Relaxed structures from a DFT study of these cases:
- H2 adsorbed on amorphous SiO2 with 4.1 OH per nm², carrying the product of O-H* + Ru(dmpd)2 → O-Ru(dmpd)* + Hdmpd
- the reaction Ru(dmpd)* + H2 → RuH* + Hdmpd on amorphous SiO2 with 4.1 OH per nm², carrying the product of O-H* + Ru(dmpd)2 → O-Ru(dmpd)* + Hdmpd
- the reaction Ru(dmpd)* + H2 → RuH(dmpd)* + H* (with that H on an atom that held the fragment) on amorphous SiO2 with 4.1 OH per nm², carrying the product of O-H* + Ru(dmpd)2 → O-Ru(dmpd)* + Hdmpd

They can include metastable forms and reference structures, such as a clean host or a free molecule. Learned potentials proposed many of the starting structures, and made any amorphous part.

A slab (C7H22O60RuSi29), relaxed in r2SCAN+rVV10 with the first 34 atoms held:
119
Lattice="12.0481 0 0 -0.1842 12.0409 0 0 0 30" pbc="T T F"
H 6.495 8.504 6
H 1.397 2.37 6.221
H 5.891 4.253 6.189
H 11.44 11.547 6.236
O 0.269 11.59 6.618
O 0.771 2.226 6.933
O 8.161 3.645 7.092
H 10.634 4.226 7.212
Si 6.606 3.958 7.436
Si 6.571 8.685 7.449
Si 0.771 0.764 7.654
O 7.192 10.182 7.744
H 2.94 4.14 7.884
Si 9.444 3.98 8.027
O 5.941 2.668 8.148
O 7.549 7.546 8.092
O 5.076 8.57 8.086
O 2.237 0.405 8.21
O 6.488 5.182 8.481
O 9.145 0.083 8.704
O 11.695 0.874 8.784
O 9.067 5.368 8.81
O 3.884 10.753 8.875
O 9.703 2.679 8.951
Si 7.654 6.183 8.968
Si 7.948 10.878 9
Si 3.326 0.06 9.346
Si 10.2 1.178 9.301
Si 4.285 9.267 9.312
O 8.806 9.659 9.647
O 2.968 8.441 9.835
O 6.863 11.426 10.101
O 5.329 9.28 10.562
O 2.308 11.819 10.685
Si 3.019 4.291 9.327
O 3.014 5.887 9.453
O 4.468 1.166 9.66
Si 5.367 2.514 9.669
O 4.388 3.748 9.989
O 1.814 3.577 10.147
O 7.321 6.416 10.537
Si 2.853 7.017 10.563
O 6.524 2.618 10.811
O 10.346 1.092 10.901
Si 9.193 9.474 11.219
O 1.402 6.781 11.256
O 11.722 3.277 11.524
O 10.674 9.999 11.525
O 4.132 7.024 11.572
Si 1.287 3.303 11.655
O 9 7.958 11.712
Si 7.104 11.491 11.707
O 9.034 3.185 11.757
Si 10.442 2.367 11.905
Si 4.962 8.396 11.907
O 7.959 0.862 12.044
Si 7.607 2.435 12.01
Si 7.658 7.08 11.966
Si 2.002 0.271 12.141
O 8.167 10.355 12.102
O 1.934 1.91 12.23
O 0.333 11.77 12.383
O 6.404 7.989 12.49
O 1.682 4.567 12.629
Si 1.171 6.12 12.721
O 5.857 11.323 12.726
O 3.967 9.251 12.846
Si 11.403 10.584 12.845
O 7.947 6.051 13.173
O 11.708 6.134 13.321
O 2.762 11.618 13.27
O 10.717 1.857 13.398
O 0.193 9.316 13.41
O 7.131 2.771 13.519
O 1.958 7.171 13.693
O 10.354 11.259 13.896
Si 3.369 10.266 13.954
H 3.32 3.015 14.331
Si 1.162 8.44 14.373
Si 5.951 11.287 14.378
Si 10.334 0.74 14.52
H 8.035 10.492 14.611
Si 8.249 6.458 14.732
O 8.761 0.984 14.838
Si 11.208 6.559 14.827
O 9.723 7.162 14.766
O 6.226 0.741 14.941
Si 7.386 1.867 14.877
O 2.284 9.481 14.88
O 7.131 10.279 14.872
O 4.569 10.682 14.935
H 3.122 4.606 15.093
H 7.052 8.344 15.132
C 3.413 3.569 15.267
O 7.129 7.408 15.37
O 0.175 7.695 15.432
H 2.807 0.985 15.482
H 4.471 3.55 15.547
O 8.348 5.108 15.638
O 11.263 0.936 15.791
H 11.833 4.572 15.847
O 11.121 5.244 15.787
H 9.264 4.905 15.894
H 7.517 3.718 16.066
O 7.244 2.786 16.177
Ru 0.554 2.241 16.33
C 2.472 1.488 16.388
C 2.618 2.916 16.358
H 1.949 4.803 17.078
H 2.659 0.905 17.283
C 1.896 3.732 17.261
C 0.862 3.305 18.143
C 0.612 1.905 18.348
H 0.02 5.301 18.255
H 1.398 1.22 18.647
H 10.967 4 18.739
H 11.693 1.666 18.787
C -0.042 4.336 18.755
H 0.234 4.472 19.805

A slab (C7H24O60RuSi29), relaxed in r2SCAN+rVV10 with the first 34 atoms held:
121
Lattice="12.0481 0 0 -0.1842 12.0409 0 0 0 30" pbc="T T F"
H 6.495 8.504 6
H 1.397 2.37 6.221
H 5.891 4.253 6.189
H 11.44 11.547 6.236
O 0.269 11.59 6.618
O 0.771 2.226 6.933
O 8.161 3.645 7.092
H 10.634 4.226 7.212
Si 6.606 3.958 7.436
Si 6.571 8.685 7.449
Si 0.771 0.764 7.654
O 7.192 10.182 7.744
H 2.94 4.14 7.884
Si 9.444 3.98 8.027
O 5.941 2.668 8.148
O 7.549 7.546 8.092
O 5.076 8.57 8.086
O 2.237 0.405 8.21
O 6.488 5.182 8.481
O 9.145 0.083 8.704
O 11.695 0.874 8.784
O 9.067 5.368 8.81
O 3.884 10.753 8.875
O 9.703 2.679 8.951
Si 7.654 6.183 8.968
Si 7.948 10.878 9
Si 3.326 0.06 9.346
Si 10.2 1.178 9.301
Si 4.285 9.267 9.312
O 8.806 9.659 9.647
O 2.968 8.441 9.835
O 6.863 11.426 10.101
O 5.329 9.28 10.562
O 2.308 11.819 10.685
Si 3.014 4.294 9.326
O 3.006 5.889 9.46
O 4.468 1.166 9.66
Si 5.365 2.515 9.669
O 4.381 3.747 9.988
O 1.802 3.582 10.139
O 7.326 6.417 10.538
Si 2.849 7.02 10.57
O 6.519 2.624 10.814
O 10.351 1.094 10.899
Si 9.197 9.481 11.22
O 1.402 6.784 11.274
O 10.676 10.01 11.528
O 11.729 3.275 11.551
O 4.131 7.028 11.577
O 9.034 3.191 11.743
Si 1.295 3.306 11.652
O 9.005 7.963 11.711
Si 7.106 11.494 11.707
Si 10.437 2.367 11.906
Si 4.964 8.399 11.909
O 7.961 0.867 12.038
Si 7.609 2.44 12.007
Si 7.663 7.084 11.966
Si 2.008 0.275 12.141
O 8.17 10.36 12.102
O 1.954 1.914 12.215
O 0.337 11.782 12.393
O 6.407 7.99 12.49
O 1.708 4.566 12.627
Si 1.186 6.115 12.74
O 5.861 11.33 12.729
O 3.973 9.256 12.85
Si 11.407 10.59 12.85
O 7.957 6.059 13.176
O 2.771 11.626 13.269
O 10.676 1.844 13.395
O 11.733 6.099 13.369
O 0.204 9.318 13.401
O 7.145 2.775 13.52
O 1.967 7.178 13.704
O 10.362 11.254 13.911
Si 3.375 10.275 13.955
Si 1.17 8.452 14.375
Si 5.954 11.298 14.381
Si 10.328 0.737 14.532
H 1.056 2.377 14.528
H 3.492 3.494 14.602
H 8.042 10.522 14.641
Si 8.262 6.47 14.733
H 0.54 3.021 14.755
O 9.738 7.171 14.769
O 6.218 0.755 14.94
O 8.751 0.965 14.852
Si 7.39 1.87 14.88
Si 11.222 6.568 14.86
O 2.289 9.494 14.882
O 7.135 10.293 14.879
O 4.573 10.689 14.938
H 7.067 8.359 15.129
H 3.257 1.278 15.419
O 7.143 7.422 15.369
O 0.183 7.719 15.441
H 2.943 4.907 15.523
C 3.425 3.931 15.6
O 8.358 5.119 15.639
O 11.246 0.944 15.812
H 11.772 4.554 15.858
H 9.268 4.936 15.93
O 11.13 5.289 15.868
H 4.449 4.08 15.955
H 7.534 3.725 16.061
Ru 0.731 2.114 16.232
O 7.255 2.794 16.177
C 2.772 1.593 16.339
C 2.707 3.004 16.538
H 2.929 0.906 17.16
C 1.809 3.557 17.484
H 1.708 4.639 17.458
C 0.714 1.454 18.28
C 0.814 2.865 18.254
H 1.576 0.817 18.414
H 11.664 4.671 18.393
H 11.837 1.046 18.674
H 10.821 3.174 18.842
C 11.776 3.7 18.874
H -0.03 3.866 19.928

A slab (C7H22O60RuSi29), relaxed in r2SCAN+rVV10 with the first 34 atoms held:
119
Lattice="12.0481 0 0 -0.1842 12.0409 0 0 0 30" pbc="T T F"
H 6.495 8.504 6
H 1.397 2.37 6.221
H 5.891 4.253 6.189
H 11.44 11.547 6.236
O 0.269 11.59 6.618
O 0.771 2.226 6.933
O 8.161 3.645 7.092
H 10.634 4.226 7.212
Si 6.606 3.958 7.436
Si 6.571 8.685 7.449
Si 0.771 0.764 7.654
O 7.192 10.182 7.744
H 2.94 4.14 7.884
Si 9.444 3.98 8.027
O 5.941 2.668 8.148
O 7.549 7.546 8.092
O 5.076 8.57 8.086
O 2.237 0.405 8.21
O 6.488 5.182 8.481
O 9.145 0.083 8.704
O 11.695 0.874 8.784
O 9.067 5.368 8.81
O 3.884 10.753 8.875
O 9.703 2.679 8.951
Si 7.654 6.183 8.968
Si 7.948 10.878 9
Si 3.326 0.06 9.346
Si 10.2 1.178 9.301
Si 4.285 9.267 9.312
O 8.806 9.659 9.647
O 2.968 8.441 9.835
O 6.863 11.426 10.101
O 5.329 9.28 10.562
O 2.308 11.819 10.685
Si 2.985 4.3 9.328
O 2.991 5.896 9.465
O 4.475 1.167 9.668
Si 5.351 2.534 9.663
O 4.35 3.748 9.981
O 1.774 3.604 10.157
O 7.328 6.422 10.539
Si 2.849 7.025 10.578
O 6.518 2.733 10.788
O 10.368 1.103 10.9
Si 9.198 9.49 11.222
O 1.413 6.794 11.302
O 10.688 9.993 11.511
O 11.733 3.269 11.609
O 4.131 7.039 11.585
Si 1.298 3.308 11.68
O 8.994 7.977 11.729
Si 7.12 11.52 11.704
O 9.066 3.202 11.807
O 7.958 0.92 11.86
Si 4.965 8.407 11.915
Si 10.458 2.338 11.95
Si 7.612 2.477 11.953
Si 7.658 7.087 11.968
Si 2.015 0.287 12.136
O 8.195 10.397 12.11
O 1.97 1.92 12.217
O 0.344 11.783 12.336
O 6.408 7.996 12.498
O 1.712 4.566 12.656
Si 1.199 6.112 12.761
Si 11.484 10.548 12.805
O 5.917 11.401 12.787
O 3.999 9.281 12.865
O 7.94 6.046 13.172
O 0.329 9.278 13.272
O 2.762 11.629 13.269
O 10.714 1.761 13.425
O 11.732 6.13 13.364
O 7.103 2.711 13.485
O 1.993 7.138 13.752
Si 3.372 10.293 13.963
O 10.526 11.154 13.968
O 8.618 0.606 14.385
Si 1.206 8.447 14.353
Si 5.947 11.308 14.439
Si 10.258 0.613 14.492
Si 7.48 1.712 14.724
Si 8.248 6.438 14.729
H 7.975 10.456 14.703
Si 11.207 6.624 14.837
O 9.704 7.181 14.76
O 2.301 9.494 14.891
O 7.068 10.238 14.95
O 4.547 10.726 14.961
O 6.216 0.764 15.061
H 6.997 8.279 15.158
O 7.117 7.348 15.403
O 0.144 7.796 15.401
O 8.417 5.076 15.627
H 8.018 3.552 15.914
H 11.808 4.677 15.878
H 9.344 4.989 15.925
O 11.128 5.355 15.867
O 10.703 0.969 15.96
O 7.982 2.564 16.01
Ru 9.331 1.336 17.429
H 8.616 10.043 17.401
H 10.375 10.29 17.351
H 5.918 1.194 17.933
C 9.492 10.322 17.991
H 6.309 2.893 18.237
H 11.591 0.127 18.388
H 7.212 11.537 18.438
C 6.382 1.883 18.64
C 9.345 11.685 18.609
C 8.193 0.162 18.763
C 10.657 0.49 18.809
H 9.624 9.569 18.775
C 7.816 1.528 18.925
H 8.457 3.551 18.863
C 8.807 2.541 19.073
H 5.805 1.858 19.569
H 10.774 1.088 19.704
H 9.566 2.508 19.844

A slab (C7H24O60RuSi29), relaxed in r2SCAN+rVV10 with the first 34 atoms held:
121
Lattice="12.0481 0 0 -0.1842 12.0409 0 0 0 30" pbc="T T F"
H 6.495 8.504 6
H 1.397 2.37 6.221
H 5.891 4.253 6.189
H 11.44 11.547 6.236
O 0.269 11.59 6.618
O 0.771 2.226 6.933
O 8.161 3.645 7.092
H 10.634 4.226 7.212
Si 6.606 3.958 7.436
Si 6.571 8.685 7.449
Si 0.771 0.764 7.654
O 7.192 10.182 7.744
H 2.94 4.14 7.884
Si 9.444 3.98 8.027
O 5.941 2.668 8.148
O 7.549 7.546 8.092
O 5.076 8.57 8.086
O 2.237 0.405 8.21
O 6.488 5.182 8.481
O 9.145 0.083 8.704
O 11.695 0.874 8.784
O 9.067 5.368 8.81
O 3.884 10.753 8.875
O 9.703 2.679 8.951
Si 7.654 6.183 8.968
Si 7.948 10.878 9
Si 3.326 0.06 9.346
Si 10.2 1.178 9.301
Si 4.285 9.267 9.312
O 8.806 9.659 9.647
O 2.968 8.441 9.835
O 6.863 11.426 10.101
O 5.329 9.28 10.562
O 2.308 11.819 10.685
Si 3.009 4.297 9.329
O 3.003 5.892 9.461
O 4.471 1.165 9.661
Si 5.361 2.518 9.668
O 4.379 3.749 9.988
O 1.8 3.589 10.148
O 7.317 6.424 10.532
Si 2.847 7.021 10.575
O 6.515 2.625 10.821
O 10.333 1.084 10.901
Si 9.206 9.474 11.215
O 1.406 6.79 11.284
O 10.688 10.003 11.504
O 11.729 3.252 11.554
O 4.138 7.025 11.573
Si 1.295 3.31 11.663
O 9.004 7.96 11.71
Si 7.107 11.481 11.703
O 9.036 3.177 11.754
Si 10.442 2.349 11.918
Si 4.965 8.395 11.909
Si 7.609 2.44 12.006
Si 7.662 7.08 11.963
Si 2.009 0.281 12.141
O 7.933 0.861 12.072
O 8.185 10.362 12.101
O 1.968 1.92 12.215
O 0.33 11.802 12.381
O 6.411 7.992 12.494
O 1.686 4.574 12.637
O 5.861 11.287 12.718
Si 1.169 6.127 12.753
Si 11.421 10.587 12.824
O 3.97 9.248 12.851
O 7.947 6.027 13.145
O 2.772 11.619 13.262
O 10.673 1.821 13.407
O 11.712 6.154 13.357
O 0.245 9.332 13.355
O 7.158 2.775 13.537
O 1.966 7.177 13.72
O 10.355 11.229 13.88
Si 3.366 10.267 13.953
Si 1.166 8.459 14.369
Si 5.96 11.237 14.364
Si 10.364 0.699 14.54
H 8.027 10.373 14.52
H 1 2.45 14.552
H 3.524 3.345 14.564
Si 8.278 6.387 14.713
O 9.706 7.173 14.734
Si 7.414 1.809 14.83
O 6.246 0.704 14.918
O 8.787 0.962 14.901
Si 11.205 6.597 14.869
O 2.286 9.498 14.888
O 7.136 10.236 14.867
O 4.572 10.672 14.938
H 0.616 3.083 14.963
H 7.015 8.205 15.173
H 3.344 1.126 15.315
O 7.119 7.27 15.397
O 0.149 7.776 15.426
H 2.944 4.719 15.521
C 3.473 3.766 15.57
O 8.558 5.042 15.559
O 11.284 0.851 15.816
H 7.906 4.347 15.759
H 4.501 3.962 15.891
O 11.291 5.345 15.889
H 10.433 4.901 15.99
O 7.245 2.826 16.099
C 2.894 1.393 16.267
Ru 0.857 1.919 16.251
C 2.822 2.797 16.517
H 7.357 2.46 16.978
H 3.094 0.674 17.05
C 1.943 3.313 17.504
H 1.799 4.389 17.485
C 0.92 1.158 18.255
C 0.977 2.578 18.269
H 1.806 0.55 18.381
H 11.752 4.322 18.396
H 0.015 0.713 18.657
H 11 2.802 18.933
C 11.926 3.378 18.912
H 0.148 3.596 19.95

A slab (C7H24O60RuSi29), relaxed in r2SCAN+rVV10 with the first 34 atoms held:
121
Lattice="12.0481 0 0 -0.1842 12.0409 0 0 0 30" pbc="T T F"
H 6.495 8.504 6
H 1.397 2.37 6.221
H 5.891 4.253 6.189
H 11.44 11.547 6.236
O 0.269 11.59 6.618
O 0.771 2.226 6.933
O 8.161 3.645 7.092
H 10.634 4.226 7.212
Si 6.606 3.958 7.436
Si 6.571 8.685 7.449
Si 0.771 0.764 7.654
O 7.192 10.182 7.744
H 2.94 4.14 7.884
Si 9.444 3.98 8.027
O 5.941 2.668 8.148
O 7.549 7.546 8.092
O 5.076 8.57 8.086
O 2.237 0.405 8.21
O 6.488 5.182 8.481
O 9.145 0.083 8.704
O 11.695 0.874 8.784
O 9.067 5.368 8.81
O 3.884 10.753 8.875
O 9.703 2.679 8.951
Si 7.654 6.183 8.968
Si 7.948 10.878 9
Si 3.326 0.06 9.346
Si 10.2 1.178 9.301
Si 4.285 9.267 9.312
O 8.806 9.659 9.647
O 2.968 8.441 9.835
O 6.863 11.426 10.101
O 5.329 9.28 10.562
O 2.308 11.819 10.685
Si 3.015 4.294 9.326
O 3.007 5.89 9.46
O 4.468 1.166 9.66
Si 5.365 2.515 9.669
O 4.382 3.747 9.989
O 1.803 3.583 10.139
O 7.325 6.417 10.538
Si 2.849 7.02 10.57
O 6.519 2.623 10.814
O 10.351 1.094 10.899
Si 9.197 9.48 11.22
O 1.402 6.783 11.273
O 11.729 3.275 11.549
O 10.676 10.01 11.528
O 4.13 7.028 11.577
O 9.034 3.191 11.743
Si 1.295 3.306 11.651
O 9.005 7.963 11.711
Si 7.106 11.494 11.707
Si 10.438 2.367 11.905
Si 4.963 8.399 11.91
O 7.961 0.866 12.04
Si 7.609 2.44 12.007
Si 7.663 7.084 11.966
Si 2.007 0.275 12.141
O 8.169 10.359 12.102
O 1.953 1.915 12.214
O 0.336 11.782 12.393
O 6.407 7.99 12.49
O 1.707 4.566 12.627
Si 1.186 6.116 12.739
O 5.86 11.329 12.728
O 3.973 9.256 12.85
Si 11.406 10.591 12.85
O 7.957 6.059 13.176
O 2.771 11.626 13.269
O 10.678 1.846 13.394
O 11.732 6.1 13.367
O 0.202 9.32 13.403
O 7.145 2.776 13.52
O 1.966 7.179 13.703
O 10.359 11.256 13.909
Si 3.375 10.275 13.956
Si 1.169 8.452 14.375
Si 5.955 11.297 14.38
Si 10.329 0.739 14.532
H 1.08 2.393 14.535
H 3.484 3.54 14.62
H 8.042 10.518 14.633
H 0.522 3.004 14.745
Si 8.262 6.469 14.733
O 9.738 7.171 14.769
O 6.22 0.754 14.938
O 8.754 0.972 14.856
Si 7.389 1.872 14.881
Si 11.221 6.567 14.859
O 2.289 9.494 14.882
O 7.136 10.293 14.877
O 4.574 10.69 14.938
H 7.067 8.36 15.128
H 3.279 1.315 15.434
O 7.143 7.423 15.368
O 0.183 7.717 15.441
H 2.916 4.942 15.545
C 3.408 3.971 15.619
O 8.356 5.119 15.64
O 11.252 0.942 15.809
H 11.77 4.552 15.857
H 9.266 4.934 15.929
O 11.128 5.287 15.865
H 4.429 4.129 15.979
H 7.528 3.726 16.063
Ru 0.733 2.117 16.232
O 7.248 2.796 16.177
C 2.783 1.622 16.351
C 2.697 3.032 16.552
H 2.943 0.937 17.172
C 1.785 3.57 17.492
H 1.669 4.651 17.468
C 0.714 1.45 18.278
C 0.794 2.862 18.253
H 1.584 0.824 18.412
H 11.621 4.652 18.387
H 11.841 1.028 18.664
H 10.79 3.142 18.814
C 11.737 3.679 18.864
H 11.962 3.841 19.923

A slab (C7H22O60RuSi29), relaxed in r2SCAN+rVV10 with the first 34 atoms held:
119
Lattice="12.0481 0 0 -0.1842 12.0409 0 0 0 30" pbc="T T F"
H 6.495 8.504 6
H 1.397 2.37 6.221
H 5.891 4.253 6.189
H 11.44 11.547 6.236
O 0.269 11.59 6.618
O 0.771 2.226 6.933
O 8.161 3.645 7.092
H 10.634 4.226 7.212
Si 6.606 3.958 7.436
Si 6.571 8.685 7.449
Si 0.771 0.764 7.654
O 7.192 10.182 7.744
H 2.94 4.14 7.884
Si 9.444 3.98 8.027
O 5.941 2.668 8.148
O 7.549 7.546 8.092
O 5.076 8.57 8.086
O 2.237 0.405 8.21
O 6.488 5.182 8.481
O 9.145 0.083 8.704
O 11.695 0.874 8.784
O 9.067 5.368 8.81
O 3.884 10.753 8.875
O 9.703 2.679 8.951
Si 7.654 6.183 8.968
Si 7.948 10.878 9
Si 3.326 0.06 9.346
Si 10.2 1.178 9.301
Si 4.285 9.267 9.312
O 8.806 9.659 9.647
O 2.968 8.441 9.835
O 6.863 11.426 10.101
O 5.329 9.28 10.562
O 2.308 11.819 10.685
Si 3.014 4.295 9.329
O 3.009 5.891 9.455
O 4.47 1.165 9.661
Si 5.362 2.517 9.668
O 4.385 3.751 9.988
O 1.812 3.583 10.153
O 7.315 6.421 10.532
Si 2.849 7.018 10.569
O 6.517 2.621 10.819
O 10.33 1.084 10.902
Si 9.2 9.471 11.216
O 1.405 6.784 11.269
O 11.724 3.259 11.526
O 10.68 9.998 11.513
O 4.137 7.022 11.57
Si 1.288 3.307 11.664
O 8.998 7.957 11.71
Si 7.104 11.481 11.704
O 9.035 3.178 11.755
Si 10.444 2.355 11.911
Si 4.962 8.394 11.907
Si 7.609 2.438 12.005
Si 7.656 7.077 11.964
Si 2.003 0.276 12.14
O 7.934 0.859 12.074
O 8.178 10.359 12.102
O 1.946 1.914 12.228
O 0.327 11.789 12.373
O 6.407 7.991 12.493
O 1.67 4.572 12.637
Si 1.158 6.126 12.737
O 5.855 11.292 12.717
O 3.966 9.246 12.848
Si 11.413 10.585 12.832
O 7.937 6.027 13.15
O 11.695 6.171 13.321
O 2.762 11.613 13.265
O 10.699 1.841 13.402
O 0.227 9.33 13.376
O 7.154 2.776 13.534
O 1.957 7.171 13.707
O 10.357 11.246 13.886
Si 3.361 10.259 13.953
H 3.418 2.796 14.339
Si 1.158 8.446 14.372
Si 5.954 11.239 14.362
Si 10.375 0.721 14.537
H 8.024 10.381 14.519
Si 8.261 6.402 14.716
O 9.696 7.175 14.733
Si 7.414 1.813 14.828
Si 11.192 6.58 14.842
O 6.252 0.703 14.922
O 8.796 0.981 14.893
O 2.283 9.483 14.887
O 7.133 10.238 14.863
O 4.567 10.671 14.935
H 3.135 4.389 15.063
H 7.015 8.237 15.163
C 3.501 3.38 15.257
O 7.109 7.3 15.388
O 0.146 7.741 15.423
H 2.934 0.785 15.495
H 4.566 3.446 15.502
O 8.526 5.064 15.58
O 11.306 0.899 15.797
H 7.876 4.366 15.774
O 11.257 5.291 15.817
H 10.374 4.907 15.954
O 7.239 2.831 16.096
C 2.619 1.279 16.412
Ru 0.725 2.09 16.376
C 2.77 2.71 16.386
H 7.299 2.459 16.978
H 2.082 4.591 17.109
H 2.832 0.688 17.297
C 2.065 3.523 17.309
C 1.042 3.078 18.197
H 0.095 5.022 18.209
C 0.799 1.671 18.379
H 1.588 0.985 18.67
H 11.884 1.422 18.822
C 0.123 4.105 18.795
H 11.156 3.71 18.874
H 0.453 4.344 19.81

A slab (H12O60RuSi29), relaxed in r2SCAN+rVV10 with the first 34 atoms held:
102
Lattice="12.0481 0 0 -0.1842 12.0409 0 0 0 30" pbc="T T F"
H 6.495 8.504 6
H 1.397 2.37 6.221
H 5.891 4.253 6.189
H 11.44 11.547 6.236
O 0.269 11.59 6.618
O 0.771 2.226 6.933
O 8.161 3.645 7.092
H 10.634 4.226 7.212
Si 6.606 3.958 7.436
Si 6.571 8.685 7.449
Si 0.771 0.764 7.654
O 7.192 10.182 7.744
H 2.94 4.14 7.884
Si 9.444 3.98 8.027
O 5.941 2.668 8.148
O 7.549 7.546 8.092
O 5.076 8.57 8.086
O 2.237 0.405 8.21
O 6.488 5.182 8.481
O 9.145 0.083 8.704
O 11.695 0.874 8.784
O 9.067 5.368 8.81
O 3.884 10.753 8.875
O 9.703 2.679 8.951
Si 7.654 6.183 8.968
Si 7.948 10.878 9
Si 3.326 0.06 9.346
Si 10.2 1.178 9.301
Si 4.285 9.267 9.312
O 8.806 9.659 9.647
O 2.968 8.441 9.835
O 6.863 11.426 10.101
O 5.329 9.28 10.562
O 2.308 11.819 10.685
Si 3.006 4.296 9.33
O 3.003 5.892 9.453
O 4.472 1.165 9.66
Si 5.357 2.519 9.665
O 4.379 3.751 9.986
O 1.804 3.586 10.157
O 7.317 6.421 10.532
Si 2.847 7.018 10.571
O 6.519 2.63 10.81
O 10.331 1.091 10.904
Si 9.198 9.473 11.218
O 1.407 6.782 11.277
O 10.676 10.002 11.524
O 11.731 3.258 11.551
O 4.14 7.019 11.565
Si 1.3 3.307 11.675
O 8.998 7.961 11.711
Si 7.1 11.486 11.702
O 9.035 3.182 11.767
Si 10.445 2.362 11.912
Si 4.966 8.389 11.905
Si 7.603 2.445 11.998
Si 7.66 7.075 11.964
Si 2.005 0.279 12.141
O 7.932 0.866 12.063
O 8.179 10.367 12.107
O 1.96 1.913 12.224
O 0.321 11.797 12.352
O 6.411 7.99 12.492
O 1.687 4.57 12.644
Si 1.166 6.12 12.748
O 5.852 11.3 12.715
Si 11.434 10.584 12.828
O 3.978 9.241 12.851
O 7.944 6.023 13.145
O 11.705 6.162 13.337
O 2.766 11.599 13.252
O 10.683 1.832 13.409
O 0.255 9.336 13.366
O 7.13 2.779 13.523
O 1.965 7.169 13.711
O 10.379 11.237 13.907
Si 3.359 10.252 13.95
Si 1.167 8.441 14.374
Si 5.936 11.246 14.36
Si 10.299 0.704 14.489
H 7.986 10.344 14.452
Si 8.273 6.389 14.714
O 9.704 7.167 14.733
O 8.731 0.936 14.839
Si 7.369 1.815 14.815
O 6.201 0.715 14.919
Si 11.202 6.578 14.859
O 2.301 9.464 14.892
O 7.118 10.252 14.863
O 4.554 10.676 14.94
H 7.004 8.21 15.164
H 0.945 11.666 15.188
O 7.116 7.278 15.391
O 0.141 7.761 15.421
O 8.541 5.044 15.562
H 7.884 4.357 15.761
O 11.104 1.021 15.871
O 11.291 5.314 15.855
H 10.434 4.881 15.983
O 7.252 2.817 16.095
Ru 0.849 0.742 16.211
H 7.408 2.453 16.968

A slab (H12O60RuSi29, net moment 2 μB), relaxed in r2SCAN+rVV10 with the first 34 atoms held:
102
Lattice="12.0481 0 0 -0.1842 12.0409 0 0 0 30" pbc="T T F"
H 6.495 8.504 6
H 1.397 2.37 6.221
H 5.891 4.253 6.189
H 11.44 11.547 6.236
O 0.269 11.59 6.618
O 0.771 2.226 6.933
O 8.161 3.645 7.092
H 10.634 4.226 7.212
Si 6.606 3.958 7.436
Si 6.571 8.685 7.449
Si 0.771 0.764 7.654
O 7.192 10.182 7.744
H 2.94 4.14 7.884
Si 9.444 3.98 8.027
O 5.941 2.668 8.148
O 7.549 7.546 8.092
O 5.076 8.57 8.086
O 2.237 0.405 8.21
O 6.488 5.182 8.481
O 9.145 0.083 8.704
O 11.695 0.874 8.784
O 9.067 5.368 8.81
O 3.884 10.753 8.875
O 9.703 2.679 8.951
Si 7.654 6.183 8.968
Si 7.948 10.878 9
Si 3.326 0.06 9.346
Si 10.2 1.178 9.301
Si 4.285 9.267 9.312
O 8.806 9.659 9.647
O 2.968 8.441 9.835
O 6.863 11.426 10.101
O 5.329 9.28 10.562
O 2.308 11.819 10.685
Si 3.003 4.291 9.328
O 2.98 5.886 9.467
O 4.469 1.167 9.66
Si 5.356 2.522 9.665
O 4.38 3.757 9.982
O 1.806 3.556 10.137
O 7.324 6.409 10.54
Si 2.836 7.022 10.574
O 6.512 2.637 10.813
O 10.344 1.093 10.897
Si 9.191 9.481 11.226
O 1.393 6.8 11.287
O 11.734 3.282 11.537
O 4.126 7.027 11.573
O 10.665 10.004 11.565
O 9.038 3.206 11.707
Si 1.303 3.297 11.66
O 8.991 7.964 11.714
Si 7.101 11.5 11.704
Si 10.443 2.381 11.881
Si 4.956 8.397 11.908
O 7.946 0.878 12.043
Si 7.62 2.456 11.98
Si 7.652 7.081 11.966
Si 2.006 0.27 12.146
O 8.167 10.371 12.107
O 1.944 1.902 12.216
O 0.337 11.762 12.384
O 6.401 7.991 12.487
O 1.732 4.569 12.602
Si 1.194 6.102 12.747
O 5.854 11.338 12.724
O 3.976 9.253 12.859
Si 11.424 10.576 12.876
O 7.936 6.06 13.186
O 2.763 11.607 13.269
O 10.648 1.846 13.367
O 11.735 6.079 13.37
O 0.208 9.298 13.425
O 7.197 2.8 13.517
O 1.973 7.162 13.712
Si 3.366 10.266 13.965
O 10.419 11.257 13.973
Si 1.178 8.425 14.394
Si 5.94 11.298 14.371
Si 10.371 0.754 14.538
H 8.039 10.551 14.631
Si 8.246 6.518 14.73
O 9.732 7.201 14.731
O 8.765 0.92 14.844
Si 7.429 1.833 14.81
Si 11.205 6.565 14.839
O 6.226 0.767 14.927
H 0.71 3.439 14.942
O 2.295 9.473 14.897
O 7.136 10.317 14.878
O 4.57 10.693 14.941
H 7.08 8.439 15.107
O 7.149 7.502 15.35
O 0.184 7.677 15.449
O 8.446 5.238 15.707
O 11.275 1.153 15.781
Ru 11.496 3.129 15.813
H 7.867 4.458 15.807
O 11.068 5.264 15.86
O 7.352 2.871 16.069
H 10.105 5.184 16.088
H 7.27 2.506 16.953
